Relaxed structures from a DFT study of the Σ17 (410)[001] symmetric tilt grain boundary in fcc Ag

They can include metastable forms and reference structures, such as a clean host or a free molecule. Learned potentials proposed many of the starting structures, and made any amorphous part.

One form of the boundary (Ag54), relaxed in r2SCAN:
{"group": "Cmc2_1", "cell": {"a": 4.105, "b": 16.926, "c": 27.559}, "sites": [["Ag", "4a", 0, 0.0136, 0.143], ["Ag", "4a", 0, 0.0142, 0.0142], ["Ag", "4a", 0, 0.0437, 0.374], ["Ag", "4a", 0, 0.0443, 0.7833], ["Ag", "4a", 0, 0.1047, 0.2299], ["Ag", "4a", 0, 0.1053, 0.9275], ["Ag", "4a", 0, 0.1361, 0.4637], ["Ag", "4a", 0, 0.1366, 0.6935], ["Ag", "4a", 0, 0.1633, 0.0788], ["Ag", "4a", 0, 0.1912, 0.3204], ["Ag", "4a", 0, 0.1917, 0.837], ["Ag", "4a", 0, 0.2129, 0.5777], ["Ag", "4a", 0, 0.2477, 0.1712], ["Ag", "4a", 0, 0.2481, 0.9864], ["Ag", "4a", 0, 0.2796, 0.4103], ["Ag", "4a", 0, 0.2801, 0.7472], ["Ag", "4a", 0, 0.3367, 0.2645], ["Ag", "4a", 0, 0.3372, 0.8929], ["Ag", "4a", 0, 0.361, 0.5013], ["Ag", "4a", 0, 0.3614, 0.6562], ["Ag", "4a", 0, 0.3918, 0.1268], ["Ag", "4a", 0, 0.3927, 0.0302], ["Ag", "4a", 0, 0.4255, 0.3549], ["Ag", "4a", 0, 0.4261, 0.8024], ["Ag", "4a", 0, 0.4618, 0.5787], ["Ag", "4a", 0, 0.4863, 0.2127], ["Ag", "4a", 0, 0.487, 0.9445]]}

One form of the boundary (Ag106), relaxed in r2SCAN:
106
Lattice="8.2101 0 0 2.0525 8.4628 0 0 0 27.0336" pbc="T T T"
Ag 4.099 4.326 0.247
Ag 8.221 4.321 0.263
Ag 2.054 2.321 0.77
Ag 6.161 2.313 0.794
Ag 4.106 0.328 1.264
Ag 8.214 0.336 1.275
Ag 8.196 6.837 1.731
Ag 4.123 6.823 1.76
Ag 2.067 4.841 2.22
Ag 6.145 4.847 2.217
Ag 4.106 2.79 2.735
Ag 8.212 2.784 2.747
Ag 2.077 0.806 3.33
Ag 6.138 0.793 3.341
Ag 2.061 7.333 3.735
Ag 6.154 7.386 3.807
Ag 8.201 5.354 4.139
Ag 4.115 5.321 4.243
Ag 2.078 3.297 4.601
Ag 6.132 3.278 4.603
Ag 8.231 1.179 5.354
Ag 4.081 1.428 5.563
Ag 4.152 7.849 5.958
Ag 8.159 7.93 5.999
Ag 2.005 5.825 6.052
Ag 6.205 5.782 6.076
Ag 8.21 3.644 6.438
Ag 5.577 3.32 7.278
Ag 2.632 3.359 7.273
Ag 4.102 5.694 7.896
Ag 8.218 5.842 8.009
Ag 2.095 7.782 8.095
Ag 6.114 7.769 8.134
Ag 2.042 1.134 8.726
Ag 6.164 1.072 8.707
Ag 8.193 3.125 9.189
Ag 4.106 3.089 9.533
Ag 2.056 5.118 9.775
Ag 6.148 5.129 9.773
Ag 4.091 7.153 10.276
Ag 8.216 7.182 10.356
Ag 8.214 0.652 10.728
Ag 4.094 0.609 10.776
Ag 1.991 2.629 11.293
Ag 6.215 2.618 11.281
Ag 8.208 4.646 11.755
Ag 4.1 4.677 11.83
Ag 2.051 6.634 12.29
Ag 6.152 6.626 12.293
Ag 2.041 0.143 12.774
Ag 6.161 0.163 12.8
Ag 4.102 2.149 13.236
Ag 8.208 2.135 13.281
Ag 2.042 4.142 13.78
Ag 6.164 4.137 13.764
Ag 4.101 6.15 14.31
Ag 8.209 6.141 14.287
Ag 2.048 8.127 14.792
Ag 6.157 8.135 14.781
Ag 2.066 1.626 15.248
Ag 6.139 1.64 15.277
Ag 4.117 3.616 15.734
Ag 8.195 3.622 15.737
Ag 2.051 5.679 16.264
Ag 6.157 5.673 16.251
Ag 8.185 7.657 16.847
Ag 4.124 7.67 16.857
Ag 4.108 1.077 17.324
Ag 8.201 1.13 17.252
Ag 2.062 3.109 17.655
Ag 6.148 3.142 17.76
Ag 4.131 5.185 18.12
Ag 8.185 5.166 18.118
Ag 2.032 7.284 18.871
Ag 6.182 7.035 19.08
Ag 2.104 0.533 19.515
Ag 6.111 0.614 19.474
Ag 8.257 2.638 19.569
Ag 4.058 2.681 19.593
Ag 2.053 4.819 19.955
Ag 4.686 5.142 20.795
Ag 7.631 5.103 20.79
Ag 6.161 2.769 21.413
Ag 2.044 2.62 21.526
Ag 8.167 0.681 21.612
Ag 4.148 0.693 21.651
Ag 8.221 7.328 22.243
Ag 4.098 7.391 22.224
Ag 2.07 5.338 22.706
Ag 6.157 5.374 23.05
Ag 4.114 3.334 23.29
Ag 8.206 3.345 23.292
Ag 6.171 1.31 23.793
Ag 2.047 1.281 23.872
Ag 2.049 7.811 24.245
Ag 6.168 7.853 24.293
Ag 4.048 5.844 24.798
Ag 8.272 5.834 24.81
Ag 2.055 3.816 25.272
Ag 6.163 3.786 25.347
Ag 4.11 1.837 25.81
Ag 8.212 1.828 25.807
Ag 4.101 8.299 26.317
Ag 8.221 8.32 26.291
Ag 2.055 6.328 26.798
Ag 6.161 6.314 26.753

One form of the boundary (Ag52), relaxed in r2SCAN:
{"group": "Cmcm", "cell": {"a": 4.105, "b": 16.926, "c": 26.619}, "sites": [["Ag", "4b", 0, 0.5, 0], ["Ag", "4c", 0, 0.0963, 0.75], ["Ag", "4c", 0, 0.1529, 0.25], ["Ag", "4c", 0, 0.4722, 0.75], ["Ag", "8f", 0, 0.0291, 0.5754], ["Ag", "8f", 0, 0.0522, 0.1697], ["Ag", "8f", 0, 0.1172, 0.0181], ["Ag", "8f", 0, 0.1729, 0.6306], ["Ag", "8f", 0, 0.2046, 0.1109], ["Ag", "8f", 0, 0.2651, 0.5372], ["Ag", "8f", 0, 0.2989, 0.1999], ["Ag", "8f", 0, 0.3228, 0.6833], ["Ag", "8f", 0, 0.3539, 0.0571], ["Ag", "8f", 0, 0.4137, 0.5935], ["Ag", "8f", 0, 0.4431, 0.1541]]}

One form of the boundary (Ag102), relaxed in r2SCAN:
102
Lattice="8.2101 0 0 2.0525 8.4628 0 0 0 26.1565" pbc="T T T"
Ag 5.136 6.213 0.131
Ag 9.232 6.213 0.161
Ag 3.073 4.228 0.628
Ag 7.19 4.235 0.633
Ag 5.126 2.249 1.13
Ag 1.031 2.25 1.1
Ag 3.089 0.255 1.621
Ag 7.173 0.263 1.603
Ag 3.083 6.695 2.132
Ag 7.179 6.713 2.146
Ag 5.133 4.717 2.614
Ag 9.235 4.701 2.646
Ag 7.202 2.742 3.147
Ag 3.059 2.744 3.152
Ag 1.027 0.772 3.551
Ag 5.127 0.807 3.616
Ag 9.237 7.189 4.049
Ag 5.129 7.159 4.084
Ag 3.048 5.177 4.681
Ag 7.216 5.183 4.681
Ag 5.133 3.348 5.086
Ag 1.025 3.293 5.27
Ag 2.914 1.213 5.638
Ag 7.342 1.226 5.637
Ag 3.063 7.63 5.869
Ag 7.198 7.636 5.855
Ag 5.128 1.62 7.17
Ag 3.124 3.749 7.17
Ag 7.135 3.761 7.17
Ag 9.241 5.814 7.17
Ag 5.126 5.911 7.17
Ag 3.063 7.63 8.47
Ag 7.198 7.636 8.484
Ag 2.914 1.213 8.701
Ag 7.342 1.226 8.702
Ag 1.025 3.293 9.07
Ag 5.133 3.348 9.253
Ag 3.048 5.177 9.658
Ag 7.216 5.183 9.659
Ag 5.129 7.159 10.255
Ag 9.237 7.189 10.29
Ag 5.127 0.807 10.723
Ag 1.027 0.772 10.788
Ag 3.059 2.744 11.188
Ag 7.202 2.742 11.192
Ag 5.133 4.717 11.726
Ag 9.235 4.701 11.694
Ag 3.083 6.695 12.207
Ag 7.179 6.713 12.193
Ag 3.089 0.255 12.719
Ag 7.173 0.263 12.736
Ag 5.126 2.249 13.209
Ag 1.031 2.25 13.24
Ag 3.073 4.228 13.711
Ag 7.19 4.235 13.706
Ag 5.136 6.213 14.208
Ag 9.232 6.213 14.178
Ag 3.09 8.2 14.681
Ag 7.174 8.208 14.699
Ag 3.084 1.75 15.224
Ag 7.179 1.767 15.21
Ag 5.13 3.746 15.692
Ag 1.027 3.762 15.724
Ag 3.06 5.721 16.225
Ag 7.204 5.719 16.23
Ag 9.236 7.691 16.63
Ag 5.135 7.656 16.694
Ag 1.025 1.274 17.127
Ag 5.134 1.304 17.162
Ag 3.047 3.28 17.759
Ag 7.215 3.286 17.759
Ag 5.13 5.115 18.164
Ag 9.237 5.17 18.348
Ag 2.921 7.237 18.715
Ag 7.348 7.25 18.716
Ag 3.064 0.827 18.933
Ag 7.199 0.832 18.947
Ag 1.022 2.649 20.248
Ag 5.137 2.552 20.248
Ag 3.128 4.701 20.248
Ag 7.138 4.714 20.248
Ag 5.135 6.843 20.248
Ag 7.199 0.832 21.548
Ag 3.064 0.827 21.563
Ag 2.921 7.237 21.781
Ag 7.348 7.25 21.779
Ag 9.237 5.17 22.148
Ag 5.13 5.115 22.331
Ag 3.047 3.28 22.737
Ag 7.215 3.286 22.736
Ag 5.134 1.304 23.334
Ag 1.025 1.274 23.368
Ag 5.135 7.656 23.801
Ag 9.236 7.691 23.866
Ag 3.06 5.721 24.27
Ag 7.204 5.719 24.266
Ag 5.13 3.746 24.804
Ag 1.027 3.762 24.772
Ag 3.084 1.75 25.271
Ag 7.179 1.767 25.285
Ag 3.09 8.2 25.814
Ag 7.174 8.208 25.797

The boundary's supercell (Ag156), relaxed in r2SCAN:
156
Lattice="6.1576 -8.4628 0 6.1576 8.4628 0 0 0 26.6189" pbc="T T T"
Ag 6.158 -3.979 0.22
Ag 4.105 4.486 0.217
Ag 8.21 4.483 0.221
Ag 2.052 2.474 0.745
Ag 6.158 2.473 0.747
Ag 10.263 2.473 0.751
Ag 6.157 -7.973 1.235
Ag 4.105 0.489 1.234
Ag 8.21 0.49 1.235
Ag 2.052 -1.466 1.713
Ag 6.158 -1.465 1.713
Ag 10.262 -1.464 1.713
Ag 4.105 -3.465 2.182
Ag 8.211 -3.465 2.182
Ag 6.157 4.998 2.182
Ag 6.161 -5.542 2.707
Ag 4.105 2.923 2.697
Ag 8.207 2.921 2.709
Ag 2.054 0.959 3.32
Ag 6.155 0.959 3.321
Ag 10.263 0.96 3.324
Ag 4.105 -0.89 3.75
Ag 8.21 -0.887 3.752
Ag 6.158 7.575 3.752
Ag 6.159 -3.008 4.107
Ag 4.105 5.458 4.106
Ag 8.209 5.455 4.107
Ag 4.106 -5.061 4.548
Ag 8.22 -5.066 4.551
Ag 6.146 3.397 4.551
Ag 6.158 -6.852 5.85
Ag 8.21 1.611 5.842
Ag 4.105 -2.597 5.886
Ag 8.21 -2.597 5.887
Ag 2.053 -0.478 5.887
Ag 6.158 -0.478 5.887
Ag 10.263 -0.478 5.891
Ag 4.105 1.61 5.922
Ag 6.157 5.866 5.887
Ag 4.104 -5.075 7.216
Ag 8.2 -5.07 7.219
Ag 6.169 3.392 7.219
Ag 6.156 -3.012 7.665
Ag 4.105 5.448 7.664
Ag 8.211 5.452 7.665
Ag 4.105 -0.89 8.022
Ag 8.211 -0.893 8.024
Ag 6.157 7.57 8.023
Ag 2.051 0.955 8.452
Ag 6.16 0.955 8.454
Ag 10.262 0.954 8.457
Ag 6.154 -5.546 9.069
Ag 4.106 2.915 9.059
Ag 8.213 2.918 9.071
Ag 4.105 -3.471 9.588
Ag 8.21 -3.472 9.588
Ag 6.158 4.991 9.588
Ag 2.053 -1.47 10.059
Ag 6.157 -1.471 10.059
Ag 10.263 -1.472 10.059
Ag 6.158 -7.979 10.539
Ag 4.105 0.485 10.539
Ag 8.21 0.484 10.539
Ag 2.053 2.468 11.022
Ag 6.157 2.469 11.024
Ag 10.263 2.468 11.028
Ag 4.105 4.477 11.55
Ag 6.157 -3.984 11.553
Ag 8.21 4.48 11.554
Ag 4.104 -1.991 12.06
Ag 8.21 -1.992 12.06
Ag 6.158 6.471 12.06
Ag 2.053 -0.003 12.541
Ag 6.158 -0.003 12.541
Ag 10.263 -0.003 12.541
Ag 6.158 -6.477 13.022
Ag 4.105 1.985 13.021
Ag 8.21 1.986 13.022
Ag 4.105 -4.483 13.531
Ag 8.211 -4.486 13.526
Ag 6.157 3.979 13.53
Ag 2.053 -2.473 14.06
Ag 6.157 -2.473 14.056
Ag 10.263 -2.474 14.055
Ag 4.105 -0.49 14.544
Ag 8.21 -0.489 14.544
Ag 6.158 7.973 14.544
Ag 2.053 1.464 15.023
Ag 6.157 1.465 15.023
Ag 10.263 1.466 15.022
Ag 6.158 -4.998 15.492
Ag 4.105 3.465 15.492
Ag 8.21 3.465 15.491
Ag 4.108 -2.921 16.019
Ag 8.211 -2.923 16.007
Ag 6.154 5.542 16.017
Ag 2.052 -0.96 16.633
Ag 6.16 -0.959 16.63
Ag 10.261 -0.959 16.629
Ag 6.157 -7.575 17.061
Ag 4.106 0.887 17.061
Ag 8.21 0.89 17.06
Ag 4.106 -5.455 17.416
Ag 8.21 -5.458 17.415
Ag 6.156 3.008 17.416
Ag 6.169 -3.397 17.86
Ag 4.095 5.066 17.86
Ag 8.209 5.061 17.857
Ag 6.158 -5.866 19.196
Ag 4.105 -1.611 19.152
Ag 8.21 -1.61 19.231
Ag 2.053 0.478 19.2
Ag 6.158 0.478 19.196
Ag 10.263 0.478 19.196
Ag 4.105 2.597 19.196
Ag 8.21 2.597 19.196
Ag 6.157 6.852 19.159
Ag 6.146 -3.392 20.529
Ag 4.115 5.07 20.529
Ag 8.211 5.075 20.526
Ag 4.104 -5.452 20.974
Ag 8.21 -5.448 20.974
Ag 6.159 3.012 20.975
Ag 6.158 -7.57 21.333
Ag 4.105 0.893 21.333
Ag 8.21 0.89 21.331
Ag 2.053 -0.954 21.767
Ag 6.156 -0.955 21.763
Ag 10.264 -0.955 21.762
Ag 4.102 -2.918 22.38
Ag 8.21 -2.915 22.369
Ag 6.161 5.546 22.378
Ag 6.157 -4.991 22.898
Ag 4.106 3.472 22.898
Ag 8.21 3.471 22.897
Ag 2.052 1.472 23.369
Ag 6.158 1.471 23.369
Ag 10.262 1.47 23.368
Ag 4.105 -0.484 23.848
Ag 8.21 -0.485 23.848
Ag 6.157 7.979 23.848
Ag 2.052 -2.468 24.337
Ag 6.158 -2.469 24.333
Ag 10.262 -2.468 24.332
Ag 4.105 -4.48 24.864
Ag 8.21 -4.477 24.859
Ag 6.158 3.984 24.862
Ag 6.157 -6.471 25.37
Ag 4.105 1.992 25.369
Ag 8.211 1.991 25.37
Ag 2.052 0.003 25.851
Ag 6.158 0.003 25.851
Ag 10.263 0.003 25.85
Ag 4.106 -1.986 26.331
Ag 8.21 -1.985 26.331
Ag 6.157 6.477 26.331

The boundary's supercell (Ag154), relaxed in r2SCAN:
154
Lattice="6.1576 -8.4628 0 6.1576 8.4628 0 0 0 26.6189" pbc="T T T"
Ag 6.169 -4.042 0.208
Ag 4.09 4.429 0.218
Ag 8.21 4.43 0.233
Ag 2.052 2.41 0.725
Ag 10.253 2.425 0.75
Ag 6.164 2.43 0.758
Ag 6.129 -8.035 1.214
Ag 4.137 0.425 1.214
Ag 8.204 0.426 1.261
Ag 2.055 -1.541 1.682
Ag 6.205 -1.551 1.783
Ag 10.209 -1.55 1.793
Ag 4.164 -3.509 2.218
Ag 8.206 -3.539 2.242
Ag 6.098 4.955 2.224
Ag 6.167 -5.583 2.7
Ag 4.092 2.881 2.702
Ag 8.209 2.903 2.735
Ag 2.054 0.874 3.228
Ag 6.191 0.921 3.31
Ag 10.225 0.923 3.31
Ag 4.134 -0.945 3.704
Ag 6.13 7.523 3.708
Ag 8.208 -0.968 3.952
Ag 8.21 5.418 4.084
Ag 6.334 -3.066 4.356
Ag 3.926 5.395 4.357
Ag 8.208 -5.209 4.577
Ag 4.157 -5.097 4.568
Ag 6.102 3.364 4.57
Ag 2.055 -0.435 5.831
Ag 4.075 -2.579 5.866
Ag 6.095 -0.444 5.861
Ag 10.323 -0.443 5.862
Ag 8.205 1.585 5.85
Ag 6.188 5.884 5.866
Ag 6.181 -6.782 6.13
Ag 4.086 1.69 6.128
Ag 4.076 -4.997 7.236
Ag 8.208 -4.906 7.193
Ag 6.195 3.466 7.234
Ag 6.254 -2.919 7.495
Ag 10.167 -2.921 7.497
Ag 8.212 5.529 7.686
Ag 8.21 -0.884 7.812
Ag 4.109 -0.84 7.999
Ag 6.156 7.624 8.001
Ag 2.054 1.041 8.394
Ag 6.19 1.002 8.415
Ag 10.232 1.002 8.423
Ag 6.16 -5.459 9.039
Ag 4.103 3.005 9.029
Ag 8.214 3.001 9.097
Ag 4.145 -3.383 9.568
Ag 8.206 -3.386 9.557
Ag 6.124 5.08 9.564
Ag 6.176 -1.416 9.999
Ag 10.239 -1.417 9.994
Ag 2.06 -1.387 10.055
Ag 6.158 -7.907 10.517
Ag 8.204 0.531 10.496
Ag 4.115 0.555 10.512
Ag 2.058 2.532 11.004
Ag 6.149 2.537 11.002
Ag 10.27 2.535 11.02
Ag 6.166 -3.925 11.55
Ag 4.096 4.546 11.533
Ag 8.214 4.558 11.545
Ag 8.2 -1.926 12.047
Ag 6.158 6.546 12.039
Ag 4.119 -1.923 12.054
Ag 6.148 0.066 12.532
Ag 10.256 0.061 12.51
Ag 2.073 0.073 12.552
Ag 6.179 -6.416 13.03
Ag 4.109 2.054 13.03
Ag 8.189 2.051 13.017
Ag 4.106 -4.43 13.542
Ag 8.225 -4.429 13.528
Ag 6.147 4.042 13.517
Ag 10.263 -2.41 14.035
Ag 2.063 -2.425 14.059
Ag 6.151 -2.43 14.067
Ag 8.178 -0.425 14.524
Ag 6.186 8.035 14.523
Ag 4.112 -0.426 14.57
Ag 10.26 1.541 14.992
Ag 2.106 1.55 15.103
Ag 6.11 1.551 15.093
Ag 6.217 -4.955 15.533
Ag 8.151 3.509 15.528
Ag 4.109 3.539 15.551
Ag 4.106 -2.903 16.044
Ag 8.223 -2.881 16.011
Ag 6.148 5.583 16.009
Ag 10.261 -0.874 16.537
Ag 2.09 -0.923 16.62
Ag 6.124 -0.921 16.619
Ag 6.186 -7.523 17.017
Ag 8.182 0.945 17.014
Ag 4.107 0.968 17.261
Ag 4.105 -5.418 17.393
Ag 2.231 3.068 17.667
Ag 5.982 3.066 17.666
Ag 6.213 -3.364 17.879
Ag 8.158 5.097 17.878
Ag 4.107 5.209 17.886
Ag 10.26 0.435 19.14
Ag 6.127 -5.884 19.175
Ag 4.111 -1.585 19.16
Ag 1.993 0.443 19.171
Ag 6.22 0.444 19.171
Ag 8.241 2.579 19.175
Ag 8.229 -1.69 19.437
Ag 6.135 6.782 19.439
Ag 6.12 -3.466 20.543
Ag 4.107 4.906 20.503
Ag 8.239 4.997 20.546
Ag 2.148 2.921 20.807
Ag 6.061 2.919 20.805
Ag 4.103 -5.529 20.996
Ag 4.105 0.884 21.122
Ag 6.159 -7.624 21.31
Ag 8.206 0.84 21.309
Ag 2.083 -1.002 21.733
Ag 6.125 -1.002 21.725
Ag 10.261 -1.041 21.703
Ag 8.212 -3.005 22.338
Ag 6.155 5.459 22.348
Ag 4.101 -3.001 22.406
Ag 6.191 -5.08 22.873
Ag 4.109 3.386 22.867
Ag 8.17 3.383 22.877
Ag 2.076 1.417 23.304
Ag 6.139 1.416 23.308
Ag 10.255 1.387 23.364
Ag 8.2 -0.555 23.821
Ag 4.112 -0.531 23.805
Ag 6.157 7.907 23.826
Ag 2.045 -2.535 24.33
Ag 6.166 -2.537 24.312
Ag 10.257 -2.532 24.313
Ag 8.219 -4.546 24.843
Ag 4.101 -4.558 24.854
Ag 6.149 3.925 24.859
Ag 6.158 -6.546 25.348
Ag 4.115 1.926 25.356
Ag 8.196 1.923 25.364
Ag 2.059 -0.061 25.819
Ag 6.167 -0.066 25.842
Ag 10.242 -0.073 25.862
Ag 4.126 -2.051 26.326
Ag 8.206 -2.054 26.339
Ag 6.136 6.416 26.339

The boundary's supercell (Ag158), relaxed in r2SCAN:
158
Lattice="6.1576 -8.4628 0 6.1576 8.4628 0 0 0 26.6189" pbc="T T T"
Ag 6.143 -3.702 0.167
Ag 8.219 4.749 0.162
Ag 4.112 4.762 0.162
Ag 2.047 2.724 0.716
Ag 6.174 2.706 0.681
Ag 10.255 2.702 0.666
Ag 8.214 0.707 1.177
Ag 6.182 -7.723 1.259
Ag 4.077 0.742 1.282
Ag 6.135 -1.2 1.633
Ag 10.29 -1.201 1.619
Ag 2.051 -1.149 1.767
Ag 4.05 -3.195 2.102
Ag 6.219 5.268 2.096
Ag 8.206 -3.258 2.174
Ag 6.117 -5.244 2.537
Ag 4.141 3.226 2.536
Ag 8.219 3.124 2.571
Ag 6.155 1.12 3.296
Ag 10.271 1.119 3.294
Ag 2.053 1.439 3.52
Ag 8.212 -0.74 3.692
Ag 6.088 -2.68 3.935
Ag 10.333 -2.677 3.923
Ag 4.025 -0.603 3.861
Ag 6.24 7.859 3.851
Ag 2.056 -2.803 4.082
Ag 4.02 -4.874 4.409
Ag 6.254 3.589 4.402
Ag 6.714 -5.084 5.172
Ag 3.569 3.382 5.178
Ag 8.211 1.692 5.527
Ag 8.216 -2.753 5.719
Ag 4.179 -2.586 5.876
Ag 6.338 -0.546 5.891
Ag 10.087 -0.542 5.883
Ag 6.08 5.877 5.866
Ag 2.051 -0.668 5.996
Ag 6.107 -7.365 6.497
Ag 4.157 1.092 6.497
Ag 4.134 -5.293 7.08
Ag 6.125 3.169 7.079
Ag 8.216 -5.362 7.376
Ag 8.205 5.19 7.538
Ag 6.211 -3.283 7.61
Ag 4.059 5.18 7.616
Ag 8.211 -1.22 8.042
Ag 4.151 -1.205 8.171
Ag 6.113 7.255 8.162
Ag 6.225 0.721 8.49
Ag 10.195 0.72 8.483
Ag 2.053 0.65 8.582
Ag 8.209 2.7 8.968
Ag 6.097 -5.807 9.083
Ag 4.169 2.653 9.092
Ag 4.099 -3.753 9.522
Ag 6.163 4.708 9.532
Ag 8.211 -3.734 9.634
Ag 2.048 -1.782 10.061
Ag 6.187 -1.757 10.063
Ag 10.239 -1.754 10.065
Ag 8.218 0.226 10.52
Ag 6.125 -8.237 10.568
Ag 4.129 0.231 10.58
Ag 2.046 2.213 11.011
Ag 6.204 2.211 11.017
Ag 10.223 2.213 11.003
Ag 6.138 -4.254 11.527
Ag 4.123 4.212 11.531
Ag 8.211 4.209 11.511
Ag 4.109 -2.254 12.013
Ag 6.145 6.207 12.037
Ag 8.218 -2.245 12.076
Ag 2.035 -0.258 12.501
Ag 6.184 -0.261 12.517
Ag 10.254 -0.265 12.546
Ag 6.121 -6.749 12.993
Ag 4.112 1.742 12.998
Ag 8.239 1.7 13.008
Ag 8.203 -4.762 13.471
Ag 4.096 -4.749 13.471
Ag 6.172 3.702 13.476
Ag 2.06 -2.702 13.975
Ag 6.142 -2.706 13.991
Ag 10.268 -2.724 14.025
Ag 4.101 -0.707 14.487
Ag 8.238 -0.742 14.591
Ag 6.133 7.723 14.569
Ag 2.025 1.201 14.928
Ag 6.18 1.2 14.943
Ag 10.264 1.149 15.076
Ag 6.096 -5.268 15.406
Ag 8.265 3.195 15.411
Ag 4.109 3.258 15.483
Ag 8.174 -3.226 15.846
Ag 6.198 5.244 15.846
Ag 4.096 -3.124 15.88
Ag 2.044 -1.119 16.604
Ag 6.16 -1.12 16.605
Ag 10.263 -1.439 16.829
Ag 4.103 0.74 17.002
Ag 6.076 -7.859 17.16
Ag 8.29 0.603 17.171
Ag 1.982 2.677 17.232
Ag 6.228 2.68 17.244
Ag 10.259 2.803 17.392
Ag 6.061 -3.589 17.712
Ag 8.295 4.874 17.719
Ag 8.747 -3.382 18.487
Ag 5.601 5.084 18.481
Ag 4.104 -1.692 18.837
Ag 4.099 2.753 19.029
Ag 6.235 -5.877 19.175
Ag 2.228 0.542 19.192
Ag 5.977 0.546 19.2
Ag 8.136 2.586 19.186
Ag 10.264 0.668 19.305
Ag 8.158 -1.092 19.807
Ag 6.208 7.365 19.807
Ag 6.19 -3.169 20.388
Ag 8.181 5.293 20.39
Ag 4.099 5.362 20.685
Ag 4.11 -5.19 20.847
Ag 8.257 -5.18 20.925
Ag 6.104 3.283 20.919
Ag 4.104 1.22 21.352
Ag 6.202 -7.255 21.472
Ag 8.164 1.205 21.481
Ag 2.12 -0.72 21.792
Ag 6.09 -0.721 21.8
Ag 10.262 -0.65 21.891
Ag 4.107 -2.7 22.277
Ag 8.146 -2.653 22.401
Ag 6.218 5.807 22.392
Ag 6.152 -4.708 22.841
Ag 8.216 3.753 22.831
Ag 4.104 3.734 22.944
Ag 2.076 1.754 23.374
Ag 6.128 1.757 23.373
Ag 10.268 1.782 23.371
Ag 4.097 -0.226 23.83
Ag 8.186 -0.231 23.889
Ag 6.19 8.237 23.878
Ag 2.092 -2.213 24.312
Ag 6.111 -2.211 24.327
Ag 10.269 -2.213 24.321
Ag 4.104 -4.209 24.82
Ag 8.192 -4.212 24.841
Ag 6.177 4.254 24.836
Ag 6.17 -6.207 25.346
Ag 8.206 2.254 25.323
Ag 4.097 2.245 25.386
Ag 6.131 0.261 25.827
Ag 10.28 0.258 25.811
Ag 2.061 0.265 25.856
Ag 4.076 -1.7 26.317
Ag 8.204 -1.742 26.308
Ag 6.194 6.749 26.303

The cleaved cell (Ag52), relaxed in r2SCAN:
52
Lattice="4.1051 0 0 -2.0525 8.4628 0 0 0 39.6189" pbc="T T F"
Ag 2.054 6.046 7.093
Ag 0.002 7.984 7.525
Ag 0.002 1.488 7.98
Ag 2.054 3.457 8.389
Ag 0.002 5.407 8.879
Ag 2.054 7.477 9.469
Ag 2.054 1.026 9.94
Ag 0.002 3.003 10.418
Ag 2.054 4.982 10.912
Ag 0.002 6.963 11.419
Ag 0.002 0.505 11.929
Ag 2.054 2.5 12.428
Ag 0.002 4.484 12.923
Ag 2.054 6.468 13.421
Ag 0.002 8.46 13.911
Ag 0.002 1.988 14.41
Ag 2.054 3.985 14.915
Ag 0.002 5.994 15.423
Ag 2.054 7.97 15.913
Ag 2.054 1.466 16.402
Ag 0.002 3.47 16.874
Ag 2.054 5.543 17.389
Ag 0.002 7.503 18.007
Ag 0.002 0.889 18.422
Ag 2.054 3.008 18.791
Ag 0.002 5.07 19.238
Ag 2.054 0.477 20.553
Ag 0.002 2.592 20.561
Ag 2.054 6.838 20.58
Ag 0.002 5.045 21.9
Ag 2.054 2.992 22.337
Ag 0.002 0.884 22.693
Ag 0.002 7.5 23.092
Ag 2.054 5.54 23.729
Ag 0.002 3.459 24.264
Ag 2.054 1.453 24.725
Ag 2.054 7.967 25.203
Ag 0.002 5.99 25.685
Ag 2.054 3.979 26.209
Ag 0.002 1.981 26.729
Ag 0.002 8.461 27.213
Ag 2.054 6.478 27.691
Ag 0.002 4.487 28.192
Ag 2.054 2.492 28.722
Ag 0.002 0.509 29.223
Ag 0.002 6.998 29.695
Ag 2.054 4.995 30.154
Ag 0.002 2.925 30.741
Ag 2.054 0.967 31.248
Ag 2.054 7.458 31.659
Ag 0.002 5.502 32.106
Ag 2.054 3.566 32.526
